Relaxed structures from a DFT study of interstitial Zn in B4C (Cm)

They can include metastable forms and reference structures, such as a clean host or a free molecule. Learned potentials proposed many of the starting structures, and made any amorphous part.

A periodic cell (B96C24Zn, charge +2), relaxed in r2SCAN with forces of up to 0.22 eV/Å left:
121
Lattice="-4.8622 0 8.8409 -8.7521 -5.594 -0.0004 8.7521 -5.594 0.0004" pbc="T T T"
B -4.377 -2.798 0
B 0.866 -9.731 0.516
B 0.868 -7.051 0.515
B 5.246 -6.954 0.527
B -3.452 -6.939 0.502
B -3.505 -4.232 0.526
B 0.824 -4.215 0.482
B 5.302 -4.249 0.502
B 0.826 -1.38 0.483
B -1.975 -9.286 1.342
B -1.975 -7.498 1.34
B -6.356 -6.367 1.328
B 2.396 -4.824 1.325
B -2.003 -3.698 1.347
B -2.003 -1.897 1.345
B -0.572 -10.257 1.427
B 3.812 -7.491 1.435
B -4.834 -7.414 1.42
B 2.374 -6.556 1.357
B -0.572 -6.522 1.429
B -0.6 -4.708 1.424
B -6.377 -4.634 1.355
B 3.919 -3.769 1.422
B -4.941 -3.692 1.438
B -0.6 -0.882 1.427
Zn 2.173 -2.798 1.456
B 0.931 -9.741 2.277
B -3.39 -6.954 2.285
B 0.931 -7.038 2.275
B 5.318 -6.966 2.278
B -7.882 -6.94 2.304
B -3.434 -4.219 2.276
B 0.869 -4.245 2.304
B 5.363 -4.232 2.284
B -2.525 -8.39 2.795
B -6.945 -5.557 2.803
B 1.807 -5.628 2.803
B -2.563 -2.795 2.792
B -4.3 -8.39 2.921
B -8.758 -5.554 2.914
B -0.005 -5.633 2.914
B -4.354 -2.796 2.91
C 1.066 -8.389 3.111
C -3.298 -5.59 3.106
C 5.453 -5.595 3.108
C 1.042 -2.795 3.131
B -0.265 -8.39 3.617
B -4.64 -5.57 3.593
B 4.112 -5.615 3.594
B -0.311 -2.795 3.585
C -1.609 -8.39 4.097
C -5.988 -5.586 4.076
C 2.762 -5.599 4.076
C -1.634 -2.796 4.095
B -6.808 -8.391 4.44
C -5.071 -8.389 4.387
C -9.464 -5.583 4.402
B -2.436 -5.593 4.428
C -0.712 -5.603 4.401
B -6.808 -2.798 4.424
C -5.079 -2.796 4.396
B -2.436 -0.002 4.429
B 2.812 -6.955 4.948
B -5.935 -6.948 4.938
B -5.94 -4.232 4.947
B -1.562 -4.161 4.95
B 2.818 -4.239 4.937
B -1.561 -1.433 4.949
B -1.569 -9.75 4.956
B -1.567 -7.032 4.954
B -4.426 -9.294 5.756
B -4.426 -7.491 5.755
B -8.803 -6.493 5.762
B -0.055 -6.497 5.769
B -8.807 -4.694 5.768
B -0.05 -4.697 5.762
B -4.434 -3.698 5.765
B -4.434 -1.899 5.763
B -3.007 -10.278 5.858
B -7.381 -7.478 5.851
B 1.368 -7.48 5.855
B -3.007 -6.501 5.86
B -3.007 -4.68 5.862
B -7.384 -3.704 5.857
B 1.372 -3.705 5.854
B -3.007 -0.91 5.865
B -1.489 -9.76 6.699
B -5.862 -6.969 6.681
B -1.488 -7.02 6.697
B 2.884 -6.964 6.694
B -5.868 -4.222 6.692
B -1.485 -4.174 6.696
B 2.89 -4.216 6.68
B -1.485 -1.418 6.694
B -4.986 -8.39 7.197
B -9.367 -5.59 7.216
B -0.615 -5.596 7.216
B -5.012 -2.796 7.204
B -6.769 -8.39 7.314
B -11.161 -5.583 7.327
B -2.409 -5.605 7.327
B -6.794 -2.797 7.33
C -1.352 -8.39 7.522
C -5.731 -5.602 7.504
C 3.021 -5.583 7.505
C -1.321 -2.795 7.522
B -2.719 -2.797 7.776
B -2.701 -8.39 7.972
B -7.08 -5.572 7.957
B 1.673 -5.613 7.958
C -4.04 -8.391 8.485
C -8.406 -5.582 8.495
C 0.346 -5.603 8.494
C -4.013 -2.796 8.47
B -4.892 -11.153 8.829
B -9.18 -8.392 8.816
C -7.476 -8.39 8.804
C -11.895 -5.566 8.807
B -4.892 -5.632 8.828
C -3.143 -5.62 8.807
C -7.511 -2.796 8.819

A periodic cell (B96C24Zn), relaxed in r2SCAN with forces of up to 0.14 eV/Å left:
121
Lattice="-4.8622 0 8.8409 -8.7521 -5.594 -0.0004 8.7521 -5.594 0.0004" pbc="T T T"
B 0.017 -5.615 0.018
B 4.374 -2.802 0.013
B 5.297 -6.946 0.438
B 0.88 -9.747 0.527
B -3.516 -6.956 0.536
B 0.896 -7.039 0.541
B -3.502 -4.239 0.488
B 0.876 -4.159 0.521
B 5.24 -4.24 0.544
B 0.897 -1.428 0.516
B 3.848 -7.442 1.301
B -6.359 -6.489 1.347
B 2.404 -6.477 1.349
B -6.366 -4.689 1.341
B 2.384 -4.686 1.35
B -1.979 -3.718 1.294
B -1.949 -1.89 1.252
B -0.571 -10.278 1.425
B -2.016 -9.311 1.369
B -4.95 -7.486 1.441
B -2.001 -7.501 1.358
B -0.558 -6.521 1.447
B -0.563 -4.702 1.423
B -4.943 -3.688 1.38
B 3.798 -3.706 1.445
B -0.544 -0.905 1.402
B 5.406 -6.917 2.146
B -3.428 -4.218 2.23
B 0.949 -9.761 2.276
B -3.444 -6.972 2.287
B 0.967 -7.021 2.287
B 5.271 -4.259 2.317
B 0.941 -4.171 2.269
B 0.952 -1.419 2.262
B -2.5 -2.765 2.66
B -4.353 -2.68 2.702
B -2.568 -8.408 2.799
B -6.941 -5.598 2.795
B 1.821 -5.57 2.815
B -4.364 -8.403 2.92
B -8.735 -5.597 2.885
B 0.029 -5.605 2.896
C 1.106 -8.395 3.116
C 5.326 -5.654 3.098
C -3.336 -5.578 3.117
C 1.096 -2.791 3.095
B -0.242 -2.803 3.543
B -0.236 -8.407 3.589
B -4.687 -5.575 3.635
B 3.94 -6.099 3.655
C -5.058 -2.054 4.026
C -1.592 -8.407 4.068
C -6.03 -5.644 4.095
C 2.671 -5.464 4.141
C -1.573 -2.786 4.062
B -6.816 -8.371 4.441
C -5.076 -8.385 4.413
C -9.466 -5.599 4.37
B -2.418 -5.638 4.423
C -0.688 -5.617 4.389
B 6.257 -5.612 4.388
B -6.641 -2.78 4.367
Zn -3.465 -3.212 4.533
B -1.572 -9.774 4.916
B -1.541 -7.063 4.94
B 2.812 -4.175 4.942
B -1.536 -1.402 4.939
B -5.94 -6.97 4.963
B 2.672 -6.784 4.978
B -5.906 -4.337 5.029
B -1.497 -4.213 4.959
B -8.802 -4.698 5.722
B -3.012 -10.28 5.837
B -4.43 -9.291 5.769
B -4.429 -7.499 5.779
B -8.794 -6.494 5.767
B -0.037 -6.523 5.766
B -0.019 -4.712 5.776
B -7.343 -3.737 5.806
B -4.455 -1.864 5.753
B -7.381 -7.481 5.874
B 1.376 -7.516 5.858
B -2.984 -6.542 5.861
B 1.38 -3.69 5.87
B -3.003 -0.895 5.878
B -2.973 -4.78 5.954
B -4.514 -3.955 5.978
B -1.484 -9.777 6.661
B -5.867 -6.987 6.715
B -1.467 -7.04 6.688
B 2.881 -6.977 6.7
B -1.454 -4.195 6.716
B 2.894 -4.217 6.695
B -1.479 -1.426 6.69
B -5.943 -4.291 6.773
B -4.986 -8.398 7.224
B -9.36 -5.592 7.195
B -0.581 -5.612 7.208
B -4.989 -2.841 7.211
B -6.787 -8.402 7.345
B -11.149 -5.587 7.318
B -6.774 -2.821 7.314
B -2.362 -5.634 7.362
C -1.35 -8.414 7.483
C 3.044 -5.598 7.52
C -1.356 -2.806 7.518
C -5.753 -5.665 7.59
B -2.69 -8.406 7.979
B -7.089 -5.626 8.039
B 1.705 -5.56 7.978
B -2.698 -2.798 8.007
C -4.02 -8.389 8.506
C -8.441 -5.601 8.496
C 0.367 -5.57 8.473
C -4.039 -2.789 8.502
C -7.511 -8.395 8.833
B -0.465 -8.394 8.779
B -13.592 -5.589 8.831
C -11.865 -5.587 8.813
C -3.118 -5.595 8.828
C -7.493 -2.807 8.763

A periodic cell (B96C24Zn, charge -2), relaxed in r2SCAN with forces of up to 0.24 eV/Å left:
121
Lattice="-4.8622 0 8.8409 -8.7521 -5.594 -0.0004 8.7521 -5.594 0.0004" pbc="T T T"
B 0.015 -5.61 0.017
B 4.366 -2.801 0.003
B 5.282 -6.941 0.436
B 0.886 -9.743 0.518
B 0.898 -7.039 0.531
B -3.523 -6.948 0.538
B -3.511 -4.23 0.5
B 0.875 -4.158 0.527
B 5.238 -4.235 0.537
B 0.893 -1.435 0.518
B -1.958 -1.885 1.233
B 3.839 -7.442 1.315
B -6.372 -6.497 1.35
B 2.402 -6.478 1.348
B -6.368 -4.693 1.342
B -1.985 -3.708 1.301
B -0.57 -10.278 1.417
B -2.015 -9.301 1.361
B -4.954 -7.483 1.442
B -2.006 -7.488 1.358
B -0.555 -6.521 1.436
B -0.563 -4.698 1.425
B 2.379 -4.685 1.359
B -4.949 -3.679 1.394
B 3.799 -3.701 1.445
B -0.549 -0.911 1.401
B 5.396 -6.908 2.138
B -3.439 -4.195 2.244
B 0.943 -9.771 2.27
B -3.451 -6.952 2.3
B 0.973 -7.029 2.277
B 0.937 -4.162 2.289
B 5.279 -4.247 2.309
B 0.938 -1.449 2.272
B -4.332 -2.673 2.732
B -2.5 -2.73 2.651
B -2.562 -8.395 2.793
B -6.954 -5.615 2.786
B 1.823 -5.577 2.815
B -4.358 -8.395 2.921
B -8.742 -5.608 2.877
B 0.028 -5.632 2.891
C 1.116 -8.404 3.112
C -3.364 -5.557 3.143
C 5.34 -5.635 3.088
C 1.062 -2.784 3.107
B -0.222 -8.404 3.606
B 3.983 -6.106 3.669
B -4.714 -5.488 3.707
B -0.196 -3.077 3.82
C -1.612 -2.661 3.97
C -1.586 -8.403 4.065
C -6.07 -5.669 4.099
C 2.694 -5.484 4.134
C -4.976 -2.06 4.073
B -6.812 -8.385 4.424
C -5.067 -8.387 4.416
C -0.718 -5.674 4.357
C -9.465 -5.583 4.37
B 6.257 -5.595 4.387
B -6.618 -2.808 4.362
B -2.435 -5.568 4.467
Zn -3.321 -3.286 4.655
B -1.163 -4.07 4.796
B -1.578 -9.764 4.917
B -1.555 -7.035 4.92
B 2.819 -4.187 4.939
B -1.538 -1.38 4.91
B -5.943 -6.987 4.959
B 2.674 -6.813 4.966
B -5.949 -4.341 5.017
B -0.03 -6.494 5.749
B -8.816 -4.695 5.726
B -4.45 -1.876 5.74
B -3.012 -10.275 5.843
B -4.429 -9.298 5.776
B -4.423 -7.517 5.786
B 1.366 -7.52 5.844
B -8.796 -6.495 5.757
B 0.029 -4.678 5.788
B -7.379 -3.74 5.828
B -7.373 -7.492 5.873
B -2.992 -6.577 5.882
B 1.417 -3.701 5.895
B -3.003 -0.887 5.884
B -3.094 -4.857 6.008
B -4.554 -4.016 5.987
B -1.463 -4.181 6.615
B -1.487 -9.77 6.663
B -5.868 -6.994 6.715
B -1.472 -7.042 6.685
B 2.886 -6.987 6.688
B 2.914 -4.222 6.701
B -1.486 -1.419 6.68
B -5.996 -4.299 6.773
B -4.986 -8.401 7.232
B -9.37 -5.591 7.194
B -0.599 -5.612 7.191
B -5.012 -2.852 7.2
B -6.779 -8.407 7.347
B -11.151 -5.581 7.319
B -6.802 -2.827 7.309
B -2.369 -5.629 7.354
C -1.336 -8.415 7.485
C 3.041 -5.609 7.52
C -1.359 -2.811 7.5
C -5.765 -5.675 7.594
B -2.705 -8.32 7.889
B -7.102 -5.591 8.026
B 1.694 -5.573 7.963
B -2.707 -2.81 7.967
C -4.011 -8.387 8.5
C -8.451 -5.594 8.498
C 0.356 -5.567 8.463
C -4.042 -2.795 8.488
C -7.515 -8.39 8.831
B -0.481 -8.391 8.789
B -13.594 -5.594 8.833
C -11.867 -5.584 8.811
C -3.114 -5.593 8.829
C -7.508 -2.801 8.76

A periodic cell (B96C24Zn, charge -2, net moment 2 μB), relaxed in r2SCAN with forces of up to 0.15 eV/Å left:
121
Lattice="-4.8622 0 8.8409 -8.7521 -5.594 -0.0004 8.7521 -5.594 0.0004" pbc="T T T"
B 0.017 -5.609 0.015
B 4.368 -2.8 0.014
B 5.299 -6.947 0.429
B 0.884 -9.746 0.524
B -3.514 -6.951 0.534
B 0.9 -7.036 0.536
B -3.504 -4.235 0.49
B 0.878 -4.155 0.53
B 5.246 -4.234 0.535
B 0.894 -1.431 0.522
B -1.946 -1.893 1.246
B 3.844 -7.439 1.289
B 2.405 -6.474 1.345
B -6.366 -4.695 1.342
B -1.975 -3.712 1.296
B -0.568 -10.278 1.42
B -2.009 -9.301 1.357
B -4.947 -7.485 1.444
B -1.997 -7.491 1.354
B -6.367 -6.498 1.352
B -0.553 -6.514 1.438
B -0.559 -4.697 1.423
B 2.384 -4.683 1.361
B -4.947 -3.681 1.378
B 3.805 -3.703 1.449
B -0.546 -0.907 1.4
B 5.412 -6.911 2.132
B -3.431 -4.203 2.231
B 0.945 -9.768 2.273
B -3.446 -6.96 2.292
B 0.971 -7.021 2.283
B 0.937 -4.158 2.287
B 5.291 -4.247 2.304
B 0.938 -1.442 2.27
B -2.487 -2.752 2.657
B -4.355 -2.657 2.694
B -2.55 -8.398 2.792
B -6.948 -5.611 2.79
B 1.829 -5.569 2.818
B -4.347 -8.396 2.922
B -8.742 -5.608 2.88
B 0.029 -5.607 2.89
C 1.109 -8.399 3.101
C -3.363 -5.568 3.127
C 5.348 -5.633 3.075
C 1.058 -2.784 3.109
B -0.207 -8.42 3.651
B 3.982 -6.08 3.66
B -4.712 -5.492 3.688
B -0.169 -2.928 3.897
C -1.615 -2.777 4.044
C -4.999 -1.99 4.008
C -1.585 -8.411 4.074
C -6.059 -5.658 4.101
C 2.688 -5.472 4.144
B -6.8 -8.373 4.418
C -5.055 -8.381 4.416
C -9.473 -5.606 4.369
B -2.434 -5.627 4.433
C -0.702 -5.631 4.379
B 6.255 -5.615 4.385
B -6.629 -2.808 4.351
Zn -3.472 -3.211 4.519
B -1.575 -9.782 4.92
B -1.547 -7.057 4.937
B -1.508 -4.189 4.95
B 2.808 -4.177 4.941
B -1.547 -1.418 4.933
B -5.94 -6.978 4.958
B 2.649 -6.815 4.972
B -5.939 -4.302 4.991
B -8.811 -4.708 5.741
B -0.024 -4.684 5.74
B -3.013 -10.284 5.842
B -4.427 -9.294 5.774
B -4.418 -7.507 5.784
B 1.358 -7.539 5.823
B -8.801 -6.507 5.763
B -0.035 -6.52 5.754
B -7.388 -3.749 5.849
B -4.446 -1.882 5.75
B -7.371 -7.484 5.871
B -2.983 -6.556 5.881
B 1.381 -3.687 5.861
B -3.009 -0.901 5.885
B -2.996 -4.794 5.963
B -4.496 -3.927 5.976
B -1.489 -9.784 6.663
B -5.86 -6.99 6.712
B -1.463 -7.046 6.684
B 2.898 -6.985 6.678
B -5.938 -4.296 6.741
B -1.462 -4.197 6.702
B 2.906 -4.218 6.699
B -1.49 -1.431 6.69
B -4.984 -8.399 7.226
B -9.368 -5.605 7.198
B -0.576 -5.615 7.193
B -5.021 -2.84 7.227
B -6.791 -8.405 7.337
B -11.15 -5.594 7.323
B -6.79 -2.847 7.309
B -2.351 -5.636 7.361
C -1.339 -8.42 7.475
C 3.056 -5.606 7.513
C -1.367 -2.812 7.523
C -5.748 -5.663 7.58
B -2.698 -8.382 7.921
B -7.092 -5.587 8.001
B 1.714 -5.577 7.96
B -2.718 -2.803 7.989
C -4.013 -8.389 8.504
C -8.437 -5.601 8.493
C 0.376 -5.567 8.46
C -4.051 -2.789 8.505
C -7.514 -8.39 8.825
B -0.469 -8.394 8.775
B -13.59 -5.592 8.831
C -11.863 -5.587 8.815
C -3.114 -5.588 8.828
C -7.494 -2.816 8.758

A periodic cell (B96C24Zn, charge -4), relaxed in r2SCAN with forces of up to 0.17 eV/Å left:
121
Lattice="-4.8622 0 8.8409 -8.7521 -5.594 -0.0004 8.7521 -5.594 0.0004" pbc="T T T"
C -7.024 -5.608 0.004
B -0.006 -0.01 0.026
B 0.957 -7.063 0.433
B 0.885 -9.772 0.54
B -3.484 -6.947 0.515
B 5.262 -6.93 0.482
B -3.471 -4.193 0.504
B 0.901 -4.162 0.514
B 5.27 -4.226 0.489
B 0.871 -1.456 0.563
B 2.462 -6.498 1.229
B -1.979 -9.3 1.338
B -1.954 -7.514 1.327
B -0.468 -6.558 1.335
B 2.437 -4.686 1.289
B -1.985 -1.89 1.344
B -0.56 -10.286 1.443
B -4.941 -7.494 1.426
B 3.836 -7.459 1.366
B -6.384 -6.535 1.397
B -6.372 -4.719 1.363
B -0.488 -4.723 1.377
B -4.96 -3.678 1.396
B -1.972 -3.672 1.352
B 3.832 -3.699 1.398
B -0.574 -0.912 1.453
B 1.116 -7.119 2.138
B -3.436 -6.981 2.232
B 5.3 -6.943 2.244
B -3.482 -4.168 2.229
B 1.048 -4.204 2.25
B 5.328 -4.206 2.25
B -7.812 -4.183 2.306
B 0.878 -1.5 2.353
B 1.933 -5.635 2.7
B -2.531 -8.399 2.792
B 0.255 -5.785 2.805
B -6.921 -5.622 2.823
B -2.583 -2.719 2.828
B -4.348 -8.38 2.886
B -8.734 -5.6 2.926
C -3.436 -5.585 2.922
B -4.374 -2.772 2.877
C 1.041 -8.41 3.068
C 5.449 -5.571 3.09
Zn -1.54 -5.077 3.248
C 0.916 -2.915 3.175
B 4.119 -5.578 3.581
B -0.267 -7.917 3.713
B -4.521 -5.59 3.899
B -0.457 -3.378 3.885
C -1.661 -8.437 4.103
C -0.312 -6.454 4.146
C -5.989 -5.58 4.117
C 2.784 -5.591 4.077
C -1.745 -2.612 4.148
B -2.461 -11.143 4.449
C -5.101 -8.373 4.389
B 1.915 -8.377 4.398
C -9.467 -5.553 4.415
C -5.098 -2.776 4.394
B 1.888 -2.806 4.418
B -3.002 -5.616 4.548
B -1.703 -7.001 4.838
B -1.599 -9.728 4.938
B 2.815 -6.956 4.943
B 2.788 -4.216 4.944
B -5.963 -6.943 4.951
B -5.971 -4.219 4.956
B -1.637 -3.955 5.002
B -1.589 -1.343 4.957
B 0.04 -6.381 5.687
B -4.454 -9.286 5.769
B -4.443 -7.51 5.801
B -8.819 -6.457 5.77
B -8.826 -4.655 5.762
B -0.093 -4.474 5.795
B -4.458 -3.646 5.805
B -4.432 -1.87 5.78
B -3.024 -10.249 5.88
B -7.384 -7.456 5.859
B 1.388 -7.435 5.911
B -3.036 -6.549 5.921
B -3.057 -4.576 5.884
B -7.401 -3.66 5.859
B 1.362 -3.651 5.914
B -3.017 -0.858 5.891
B -1.465 -6.966 6.62
B -1.498 -9.728 6.694
B -10.247 -6.965 6.705
B -5.871 -6.96 6.695
B 2.901 -6.949 6.7
B -5.879 -4.19 6.696
B 2.881 -4.214 6.701
B -1.531 -4.104 6.721
B -0.61 -5.521 7.124
B -5.001 -8.405 7.218
B -9.373 -5.555 7.215
B -5.002 -2.772 7.228
B -6.769 -8.376 7.339
B -2.401 -5.56 7.289
B -6.777 -2.769 7.329
B -11.17 -5.568 7.352
C -1.315 -8.337 7.485
C -5.718 -5.578 7.513
C 3.035 -5.586 7.531
C -1.36 -2.719 7.555
B -2.67 -8.376 7.894
B 1.648 -5.603 7.867
B -7.055 -5.572 8
B -2.701 -2.817 7.984
C 0.335 -5.575 8.45
C -3.993 -8.442 8.455
C -8.399 -5.572 8.493
C -4.04 -2.796 8.504
B -9.22 -8.37 8.833
C -7.491 -8.39 8.808
B -0.474 -8.36 8.806
B -4.787 -5.605 8.786
C -3.057 -5.613 8.754
C -7.505 -2.749 8.792

A periodic cell (B96C24Zn, charge -3, net moment 1 μB), relaxed in r2SCAN with forces of up to 0.16 eV/Å left:
121
Lattice="-4.8622 0 8.8409 -8.7521 -5.594 -0.0004 8.7521 -5.594 0.0004" pbc="T T T"
C -7.024 -5.612 0.007
B -0.005 -0.01 0.027
B 0.959 -7.06 0.431
B 0.883 -9.771 0.54
B -3.484 -6.952 0.513
B 5.261 -6.929 0.482
B -3.492 -4.202 0.5
B 0.908 -4.156 0.518
B 5.271 -4.229 0.488
B 0.869 -1.454 0.572
B 2.459 -6.494 1.24
B -1.978 -9.303 1.339
B -1.958 -7.515 1.328
B -0.47 -6.564 1.335
B 2.435 -4.687 1.295
B -1.987 -3.663 1.332
B -1.988 -1.879 1.341
B -0.56 -10.286 1.445
B -4.942 -7.495 1.422
B 3.833 -7.462 1.369
B -6.383 -6.532 1.401
B -6.377 -4.718 1.364
B -0.494 -4.717 1.363
B -4.97 -3.676 1.393
B 3.834 -3.701 1.398
B -0.571 -0.91 1.458
B 1.111 -7.123 2.138
B -3.438 -6.987 2.234
B 5.305 -6.942 2.242
B -3.494 -4.167 2.224
B 5.328 -4.21 2.25
B -7.812 -4.184 2.307
B 1.029 -4.204 2.265
B 0.883 -1.493 2.359
B 1.942 -5.631 2.706
B -2.53 -8.4 2.792
B 0.266 -5.796 2.813
B -6.915 -5.618 2.827
B -2.578 -2.728 2.806
B -4.348 -8.385 2.883
B -8.732 -5.599 2.927
C -3.436 -5.588 2.93
B -4.379 -2.768 2.876
C 1.044 -8.412 3.069
C 5.45 -5.577 3.088
Zn -1.519 -5.075 3.187
C 0.937 -2.903 3.186
B 4.125 -5.576 3.593
B -0.266 -7.935 3.709
B -4.515 -5.536 3.892
B -0.395 -3.316 3.948
C -1.66 -8.44 4.106
C -0.306 -6.462 4.137
C -5.974 -5.572 4.124
C 2.787 -5.59 4.081
C -1.743 -2.656 4.138
B -2.458 -11.157 4.443
C -5.086 -8.376 4.39
B 1.91 -8.374 4.403
C -9.467 -5.567 4.413
C -5.099 -2.773 4.398
B 1.918 -2.796 4.419
B -2.912 -5.552 4.54
B -1.698 -6.998 4.834
B -1.595 -9.739 4.936
B 2.813 -6.954 4.948
B 2.792 -4.218 4.946
B -5.948 -6.936 4.954
B -5.976 -4.211 4.963
B -1.695 -4 4.998
B -1.593 -1.367 4.955
B 0.038 -6.374 5.689
B -4.451 -9.288 5.766
B -4.441 -7.508 5.793
B -8.82 -6.465 5.77
B -8.828 -4.664 5.763
B -0.107 -4.482 5.757
B -4.475 -3.647 5.817
B -4.435 -1.874 5.784
B -3.021 -10.255 5.872
B -7.377 -7.449 5.861
B 1.384 -7.434 5.913
B -3.033 -6.528 5.905
B -3.096 -4.596 5.919
B -7.409 -3.66 5.863
B 1.362 -3.643 5.9
B -3.018 -0.867 5.888
B -1.467 -6.968 6.616
B -1.5 -9.733 6.691
B -10.252 -6.972 6.704
B -5.866 -6.959 6.697
B 2.899 -6.948 6.705
B -5.89 -4.189 6.704
B 2.88 -4.213 6.7
B -1.528 -4.099 6.713
B -0.617 -5.527 7.122
B -4.997 -8.4 7.217
B -9.377 -5.561 7.214
B -5.006 -2.771 7.236
B -6.771 -8.374 7.336
B -2.414 -5.548 7.29
B -6.778 -2.772 7.334
B -11.172 -5.57 7.353
C -1.313 -8.336 7.48
C -5.723 -5.579 7.513
C 3.034 -5.582 7.533
C -1.363 -2.726 7.553
B -2.669 -8.386 7.885
B 1.649 -5.612 7.868
B -7.065 -5.581 7.984
B -2.703 -2.797 7.994
C 0.333 -5.575 8.442
C -3.99 -8.44 8.454
C -8.405 -5.576 8.492
C -4.041 -2.791 8.511
B -9.221 -8.375 8.832
C -7.492 -8.391 8.806
B -0.477 -8.364 8.804
B -4.804 -5.609 8.791
C -3.075 -5.593 8.76
C -7.5 -2.76 8.801

A periodic cell (B96C24Zn, charge -1, net moment 1 μB), relaxed in r2SCAN with forces of up to 0.13 eV/Å left:
121
Lattice="-4.8622 0 8.8409 -8.7521 -5.594 -0.0004 8.7521 -5.594 0.0004" pbc="T T T"
B 0.013 -5.613 0.014
B 4.371 -2.8 0.014
B 5.303 -6.947 0.433
B 0.88 -9.749 0.529
B -3.511 -6.953 0.536
B 0.896 -7.036 0.541
B -3.506 -4.239 0.491
B 0.881 -4.16 0.52
B 5.247 -4.235 0.538
B 0.895 -1.429 0.52
B 3.85 -7.436 1.293
B -6.358 -6.491 1.349
B 2.407 -6.477 1.346
B -6.364 -4.691 1.344
B -1.976 -3.718 1.293
B -1.945 -1.892 1.252
B -0.57 -10.276 1.427
B -2.01 -9.303 1.363
B -4.946 -7.485 1.443
B -1.997 -7.494 1.36
B -0.555 -6.516 1.446
B -0.559 -4.7 1.422
B 2.389 -4.688 1.351
B -4.943 -3.682 1.379
B 3.805 -3.704 1.446
B -0.545 -0.904 1.404
B 5.419 -6.91 2.14
B -3.43 -4.21 2.233
B 0.948 -9.763 2.277
B -3.443 -6.966 2.292
B 0.971 -7.024 2.287
B 0.946 -4.174 2.269
B 5.289 -4.25 2.307
B 0.952 -1.42 2.263
B -2.494 -2.761 2.656
B -4.364 -2.655 2.697
B -2.555 -8.402 2.798
B -6.94 -5.601 2.796
B 1.833 -5.572 2.819
B -4.356 -8.401 2.92
B -8.736 -5.596 2.889
B 0.036 -5.608 2.897
C 1.107 -8.399 3.106
C -3.352 -5.573 3.126
C 5.347 -5.635 3.08
C 1.091 -2.792 3.096
B -0.248 -2.814 3.543
B -0.212 -8.417 3.65
B 3.976 -6.081 3.66
B -4.702 -5.533 3.671
C -5.016 -1.993 3.999
C -1.589 -8.411 4.079
C -6.048 -5.652 4.105
C 2.685 -5.47 4.147
C -1.576 -2.786 4.067
B -6.819 -8.376 4.444
C -5.079 -8.386 4.413
C -9.47 -5.602 4.377
B -2.419 -5.635 4.427
C -0.687 -5.616 4.388
B 6.254 -5.613 4.388
B -6.628 -2.806 4.354
Zn -3.494 -3.23 4.489
B -1.577 -9.78 4.925
B -1.553 -7.064 4.945
B 2.81 -4.181 4.945
B -1.54 -1.406 4.941
B -5.947 -6.974 4.963
B 2.651 -6.813 4.977
B -5.935 -4.299 5.001
B -1.5 -4.213 4.96
B -8.81 -4.706 5.749
B -3.018 -10.286 5.84
B -4.432 -9.291 5.769
B -4.431 -7.498 5.778
B 1.362 -7.541 5.83
B -8.801 -6.498 5.776
B -0.034 -6.532 5.757
B -0.02 -4.717 5.769
B -4.442 -1.889 5.752
B -7.384 -7.486 5.879
B -2.986 -6.538 5.869
B -7.381 -3.752 5.856
B 1.379 -3.695 5.874
B -3.009 -0.906 5.882
B -2.985 -4.773 5.967
B -4.489 -3.91 5.98
B -1.495 -9.784 6.668
B -5.87 -6.987 6.714
B -1.465 -7.044 6.688
B 2.9 -6.984 6.682
B -5.933 -4.295 6.746
B -1.454 -4.199 6.71
B 2.895 -4.219 6.698
B -1.487 -1.431 6.694
B -4.986 -8.397 7.224
B -9.374 -5.602 7.206
B -0.58 -5.616 7.204
B -5.015 -2.836 7.231
B -6.786 -8.401 7.346
B -11.155 -5.595 7.323
B -6.783 -2.846 7.314
B -2.358 -5.64 7.36
C -1.35 -8.419 7.485
C 3.053 -5.604 7.514
C -1.361 -2.814 7.522
C -5.75 -5.663 7.58
B -2.687 -8.401 7.984
B -7.095 -5.585 7.999
B 1.711 -5.574 7.957
B -2.713 -2.801 7.988
C -4.02 -8.389 8.506
C -8.439 -5.602 8.497
C 0.376 -5.569 8.466
C -4.045 -2.787 8.51
C -7.512 -8.389 8.831
B -0.46 -8.394 8.777
B -13.594 -5.59 8.832
C -11.868 -5.591 8.816
C -3.119 -5.592 8.824
C -7.489 -2.816 8.762
